Relaxed point defects in Ta2MoBeB5 (C2)

Each is one defect in a periodic cell, named by the atoms that it adds and removes. Nearby atoms may have rearranged, and its site needn't be the most stable one. Unless it was free, the lattice is the bulk crystal's, which may come from another functional.

One interstitial H atom (B10Be2HMo2Ta4), relaxed in r2SCAN with the lattice free:
19
Lattice="4.7164 2.7235 0.0097 4.724 -2.7367 0.0132 -3.164 0.0086 -6.5409" pbc="T T T"
Be 1.564 -2.728 -6.518
B 1.556 -0.854 -6.514
B 3.135 -0.017 -6.507
B -0.067 1.774 -6.525
B 3.191 1.775 -6.494
B -0.011 -0.024 -6.433
Ta 3.157 -1.829 -4.867
Ta 1.571 0.898 -4.897
Mo 4.729 0.863 -4.86
B 1.498 -0.963 -3.304
B 4.769 -0.966 -3.281
B -0.008 -0.017 -3.268
Be 3.134 0.003 -3.286
B 6.285 -0.021 -3.268
B 3.139 1.887 -3.283
H 3.075 0.017 -1.818
Mo 1.459 0.986 -1.654
Ta 3.125 -1.845 -1.633
Ta 4.722 0.918 -1.608
